Relaxed structures: I41/a BaWO4(001) on P-4m2 AlInAs2(001) [zincblende (100)]

1 cell of BaWO4(001) on 2 of AlInAs2(001), with [010] along [110]; the film is strained by +4.4% and +4.4% in the plane and −5.2% along its normal. The learned potential PET-MAD placed the film on the substrate, for up to three pairs of terminations. DFT then relaxed up to 6 Å on each side of the interface, with the rest of the substrate held and the rest of the film rigid, and the same atoms of each slab alone.

The interface (8 Al, 16 As, 6 Ba, 8 In, 24 O and 6 W atoms), relaxed in r2SCAN+rVV10:
68
Lattice="4.1398 4.1398 0 -4.1398 4.1398 0 0 0 53.76" pbc="T T F"
In -0.003 0.006 7.013
As 0 2.473 7.212
As 0.002 5.818 7.212
Al -2.069 6.206 8.64
Al 2.068 6.207 8.642
As -2.086 4.137 10.015
As 2.087 4.136 10.014
In 0 0 11.611
In 0 4.14 11.611
As 0 2.07 13.212
As 0 6.21 13.212
Al -2.07 2.07 14.56
Al 2.07 2.07 14.56
As -2.07 4.14 15.909
As 2.07 4.14 15.909
In 0 0 17.509
In 0 4.14 17.509
As 0 2.07 19.11
As 0 6.21 19.11
Al -2.07 2.07 20.459
Al 2.07 2.07 20.459
As -2.07 4.14 21.807
As 2.07 4.14 21.807
In 0 0 23.408
In 0 4.14 23.408
As 0.025 2.089 25.004
As -0.028 6.19 25.003
Al 2.068 6.209 26.312
Al 2.068 2.069 26.419
As -2.454 4.058 27.774
As 2.449 4.219 27.775
In -0.003 4.138 28.306
O 0.573 2.474 29.916
O -0.581 5.802 29.917
Ba 2.066 6.207 30.749
W 2.065 2.067 30.83
O 2.452 3.514 31.801
O -2.463 4.758 31.799
O -0.373 2.696 32.819
O 0.363 5.575 32.818
W -0.005 4.136 33.813
Ba 4.135 4.137 33.818
O 1.452 3.801 34.8
O -1.463 4.471 34.798
O -0.618 1.731 35.803
O 0.606 6.541 35.8
Ba 2.065 2.065 36.788
W 2.062 6.203 36.789
O -1.744 3.522 37.777
O 1.729 4.742 37.775
O 0.329 1.453 38.774
O -0.337 6.812 38.777
Ba -0.007 4.134 39.763
W 4.135 4.134 39.761
O 2.677 4.471 40.748
O -2.688 3.801 40.75
O 0.606 2.401 41.751
O -0.618 5.871 41.753
W 2.063 2.062 42.736
Ba 2.065 6.206 42.747
O 2.414 3.523 43.713
O -2.431 4.74 43.71
O -0.319 2.588 44.746
O 0.302 5.674 44.739
W -0.011 4.133 45.653
Ba 4.131 4.135 45.719
O 1.431 3.901 46.645
O -1.457 4.377 46.638

The strained slab of I41/a BaWO4(001) alone (6 Ba, 24 O and 6 W atoms), relaxed in r2SCAN+rVV10:
36
Lattice="4.1398 4.1398 0 -4.1398 4.1398 0 0 0 30.24" pbc="T T F"
O 0.626 2.305 6.757
O -0.653 5.962 6.756
Ba 2.056 6.202 7.681
W 2.057 2.062 7.759
O 2.366 3.599 8.679
O -2.393 4.661 8.674
O -0.361 2.67 9.676
O 0.337 5.591 9.674
W -0.011 4.131 10.656
Ba 4.128 4.132 10.658
O 1.446 3.798 11.644
O -1.469 4.467 11.642
O -0.624 1.727 12.647
O 0.6 6.537 12.645
Ba 2.059 2.061 13.632
W 2.056 6.199 13.634
O -1.75 3.518 14.621
O 1.723 4.738 14.619
O 0.323 1.45 15.619
O -0.343 6.808 15.621
Ba -0.013 4.13 16.608
W 4.128 4.13 16.606
O -2.694 3.798 17.595
O 2.671 4.467 17.593
O 0.6 2.397 18.595
O -0.624 5.867 18.597
W 2.057 2.059 19.58
Ba 2.059 6.202 19.591
O 2.408 3.519 20.557
O -2.437 4.736 20.554
O -0.325 2.585 21.59
O 0.296 5.67 21.583
W -0.017 4.13 22.497
Ba 4.125 4.131 22.563
O 1.425 3.897 23.49
O -1.463 4.373 23.482
